Relaxed surfaces of TaW4C5 (R3m)

Miller indices refer to the conventional cell with roughly a = 2.9 Å, c = 42.4 Å. A slab's termination, or an adsorbate's site, needn't be the most stable one. Unless it was free, the lattice is the bulk crystal's, which may come from another functional.

A (01-12) slab (25 C, 5 Ta and 20 W atoms), relaxed in r2SCAN with the first 18 atoms held:
50
Lattice="2.9553 0 0 0 14.0964 0 0 0 27.1019" pbc="T T F"
C 0 6.042 11.35
Ta 1.478 13.17 11.36
C 0 8.845 11.692
C 0 11.619 12.03
W 0 1.629 12.531
W 0 4.427 12.872
C 1.478 0.241 13.221
W 0 7.228 13.214
C 1.478 2.949 13.551
W 0 10.032 13.556
C 1.478 5.732 13.891
Ta 0 12.86 13.9
C 1.478 8.536 14.233
C 1.478 11.309 14.571
W 1.478 1.32 15.072
W 1.478 4.118 15.413
W 1.478 6.918 15.754
C 0 14.028 15.762
W 0 2.24 7.567
C 1.478 0.821 7.928
W 0 5.033 7.948
W 0 7.853 8.269
C 1.478 3.577 8.517
W 0 10.636 8.606
Ta 0 13.559 8.716
C 1.478 6.356 8.849
C 1.478 9.149 9.2
C 1.478 11.954 9.427
W 1.478 1.925 9.969
W 1.478 4.727 10.366
C 0 0.525 10.578
W 1.478 7.541 10.703
C 0 3.235 11.029
W 1.478 10.356 11.028
C 0 2.63 16.058
W 1.478 9.745 16.106
C 0 5.416 16.398
Ta 1.478 12.605 16.509
C 0 8.241 16.735
C 0 11.054 17.151
W 0 0.955 17.676
W 0 3.793 17.923
W 0 6.592 18.259
C 1.478 2.273 18.371
C 1.478 13.64 18.511
W 0 9.377 18.64
C 1.478 5.103 18.699
C 1.478 7.931 19.036
Ta 0 12.15 19.091
C 1.478 10.708 19.511

A (01-15) slab (25 C, 5 Ta and 20 W atoms), relaxed in r2SCAN with the first 20 atoms held:
50
Lattice="2.9553 0 0 1.4777 14.6285 0 0 0 27.5604" pbc="T T F"
W 1.478 7.428 11.544
W 1.478 13.214 11.524
C 2.955 5.837 11.951
C 2.955 11.726 11.963
W 2.955 1.281 12.346
Ta 1.478 10.153 12.375
C 2.955 8.509 12.766
C 2.955 14.335 12.758
W 2.955 3.98 13.169
C 1.478 2.389 13.576
W 2.955 6.682 13.993
W 2.955 12.467 13.973
C 1.478 5.091 14.399
C 1.478 10.98 14.411
W 1.478 0.535 14.794
Ta 2.955 9.407 14.823
C 1.478 7.763 15.214
C 1.478 13.589 15.206
W 1.478 3.234 15.617
C 2.955 1.643 16.024
W 2.955 2.642 7.671
C 1.478 1.18 8.004
W 2.955 5.389 8.413
C 1.478 3.85 8.744
W 2.955 13.994 9.104
W 2.955 8.161 9.21
C 1.478 12.497 9.338
C 1.478 6.565 9.519
Ta 2.955 11.018 9.877
W 1.478 2.028 9.965
C 1.478 9.287 10.276
C 2.955 0.413 10.357
W 1.478 4.724 10.762
C 2.955 3.14 11.164
W 1.478 5.944 16.449
W 1.478 11.737 16.403
C 2.955 4.351 16.822
C 2.955 10.191 16.828
Ta 1.478 8.649 17.342
W 1.478 14.406 17.282
C 2.955 7.025 17.709
C 2.955 12.723 17.665
W 2.955 2.492 18.04
C 1.478 0.922 18.194
W 2.955 10.736 18.73
W 2.955 5.17 18.895
C 1.478 3.657 19.029
C 1.478 9.503 19.519
Ta 2.955 7.853 19.784
C 1.478 6.34 19.951

A (10-11) slab (25 C, 5 Ta and 20 W atoms), relaxed in r2SCAN with the first 18 atoms held:
50
Lattice="2.9553 0 0 -1.4777 14.0188 0 0 0 27.5071" pbc="T T F"
W 0 5.698 11.457
W 0 2.885 11.629
C 1.478 12.773 11.881
C 1.478 9.985 12.051
C 1.478 7.165 12.223
C 1.478 4.367 12.393
C 1.478 1.644 12.559
Ta 0 0.314 13.495
W 1.478 11.489 13.668
W 1.478 8.67 13.84
W 1.478 5.854 14.012
W 1.478 3.04 14.184
C 0 12.929 14.435
C 0 10.14 14.605
C 0 7.321 14.777
C 0 4.522 14.948
C 0 1.8 15.114
Ta 1.478 0.47 16.05
C 1.478 1.41 7.498
Ta 0 0.173 8.224
W 1.478 11.19 8.68
W 1.478 8.4 8.845
W 1.478 5.573 9.041
W 1.478 2.625 9.069
C 0 12.631 9.249
C 0 9.839 9.544
C 0 7.03 9.696
C 0 4.214 9.762
C 0 1.459 9.932
Ta 1.478 0.165 10.878
W 0 11.355 11.12
W 0 8.526 11.308
W 0 11.656 16.22
W 0 8.82 16.365
W 0 5.985 16.542
W 0 3.13 16.729
C 1.478 13.122 17.001
C 1.478 10.29 17.109
C 1.478 7.439 17.273
C 1.478 4.609 17.463
C 1.478 1.876 17.743
Ta 0 0.56 18.817
W 1.478 11.755 18.76
W 1.478 8.968 18.892
W 1.478 6.176 19.075
W 1.478 3.391 19.224
C 0 10.407 19.431
C 0 13.228 19.383
C 0 7.564 19.587
C 0 4.669 19.765

A (01-18) slab (25 C, 5 Ta and 20 W atoms), relaxed in r2SCAN with the first 20 atoms held:
50
Lattice="2.9553 0 0 0 15.5685 0 0 0 25.6524" pbc="T T F"
W 0 9.751 10.815
W 1.478 0.374 10.987
C 1.478 8.213 11.014
C 0 14.307 11.139
Ta 0 6.595 11.174
C 1.478 4.91 11.301
W 0 12.284 12.051
W 1.478 2.912 12.225
C 1.478 10.665 12.21
C 0 1.277 12.377
W 1.478 8.629 13.115
C 0 7.091 13.315
W 0 14.82 13.288
C 1.478 13.185 13.439
Ta 1.478 5.473 13.474
C 0 3.788 13.602
W 1.478 11.162 14.351
W 0 1.79 14.526
C 0 9.543 14.51
C 1.478 0.155 14.677
W 0 14.349 7.611
C 1.478 12.857 7.73
W 1.478 4.975 7.794
C 0 3.492 7.912
W 1.478 10.89 8.548
C 0 9.369 8.552
W 0 1.474 8.724
C 1.478 15.425 8.821
Ta 1.478 7.807 8.861
C 0 6.044 8.961
W 1.478 13.404 9.792
C 0 11.741 9.946
W 0 4.035 9.967
C 1.478 2.345 10.093
W 0 7.533 15.397
W 1.478 13.732 15.537
C 1.478 5.94 15.576
C 0 12.076 15.685
Ta 0 4.327 15.834
C 1.478 2.653 15.943
W 0 10.028 16.658
C 1.478 8.358 16.791
W 1.478 0.645 16.866
C 0 14.551 16.945
W 1.478 6.181 17.537
W 0 12.592 17.709
C 1.478 11.177 17.751
C 0 1.631 18.022
Ta 1.478 3.168 18.111
C 0 4.844 18.128

A (0 1 -1 11) slab (25 C, 5 Ta and 20 W atoms), relaxed in r2SCAN with the first 20 atoms held:
50
Lattice="2.9553 0 0 1.4777 16.8483 0 0 0 25.0487" pbc="T T F"
C 1.478 5.185 10.579
Ta 2.955 6.872 10.683
C 1.478 8.497 10.746
W 2.955 10.047 10.758
C 2.955 1.439 11.149
W 1.478 3.08 11.222
C 2.955 14.516 11.701
W 1.478 16.157 11.774
C 1.478 10.762 12.265
W 2.955 12.388 12.328
C 2.955 3.76 12.705
Ta 1.478 5.446 12.809
C 2.955 7.071 12.871
W 1.478 8.622 12.884
C 1.478 0.014 13.274
W 2.955 1.654 13.347
C 1.478 13.091 13.827
W 2.955 14.731 13.9
C 2.955 9.336 14.391
W 1.478 10.962 14.454
C 1.478 0.443 7.58
W 2.955 1.89 7.662
C 1.478 13.644 8.088
W 2.955 15.144 8.171
C 2.955 10.009 8.455
C 2.955 6.782 8.581
Ta 1.478 8.388 8.599
W 1.478 11.508 8.664
C 1.478 2.865 9.01
W 2.955 4.501 9.118
C 1.478 15.887 9.627
W 1.478 0.697 9.703
C 2.955 12.144 10.162
W 1.478 13.805 10.231
C 1.478 2.325 14.896
Ta 2.955 3.989 14.993
C 1.478 5.614 14.959
W 2.955 7.201 14.996
C 1.478 15.435 15.364
W 1.478 0.24 15.456
C 2.955 11.614 15.937
W 1.478 13.279 16.024
C 1.478 7.955 16.439
W 2.955 9.535 16.466
W 1.478 5.555 16.939
C 2.955 0.853 16.976
Ta 1.478 2.521 17.087
C 2.955 14.247 17.295
C 2.955 4.136 17.351
W 1.478 15.638 17.448

A (0 1 -1 14) slab (30 C, 6 Ta and 24 W atoms), relaxed in r2SCAN with the first 20 atoms held:
60
Lattice="2.9553 0 0 0 18.397 0 0 0 25.373" pbc="T T F"
C 0 16.855 11.343
C 1.478 13.069 11.476
Ta 1.478 0.121 11.641
C 0 9.259 11.589
C 1.478 5.465 11.716
W 0 14.69 11.738
C 0 1.728 11.891
W 1.478 10.88 11.851
W 0 7.072 11.966
W 1.478 3.267 12.083
C 1.478 15.194 13.29
C 0 11.407 13.423
C 1.478 7.597 13.536
Ta 0 16.857 13.588
C 0 3.803 13.662
W 1.478 13.028 13.685
C 1.478 0.067 13.838
W 0 9.219 13.798
W 1.478 5.411 13.913
W 0 1.605 14.03
C 0 2.127 7.513
Ta 1.478 3.67 7.716
C 1.478 16.325 7.679
C 0 5.27 7.796
C 0 12.621 7.789
C 1.478 8.859 7.891
W 0 17.805 7.909
W 1.478 14.063 8.028
W 0 10.352 8.144
W 1.478 6.705 8.209
C 1.478 0.066 9.374
Ta 0 1.786 9.499
C 0 14.668 9.564
C 1.478 10.891 9.673
C 1.478 3.428 9.822
C 0 7.119 9.785
W 1.478 16.312 9.8
W 0 12.523 9.93
W 1.478 8.754 10.04
W 0 4.966 10.102
C 0 13.502 15.309
C 1.478 9.726 15.373
C 0 5.938 15.474
C 1.478 2.15 15.595
W 0 11.353 15.635
Ta 1.478 15.146 15.602
W 1.478 7.571 15.72
W 0 3.779 15.837
C 0 16.776 15.752
W 1.478 18.354 15.966
C 1.478 11.782 17.196
C 0 8.096 17.265
C 1.478 4.329 17.388
C 0 0.561 17.489
W 1.478 9.678 17.476
Ta 0 13.434 17.515
W 0 5.934 17.558
W 1.478 2.132 17.666
W 0 16.476 17.712
C 1.478 15.016 17.951
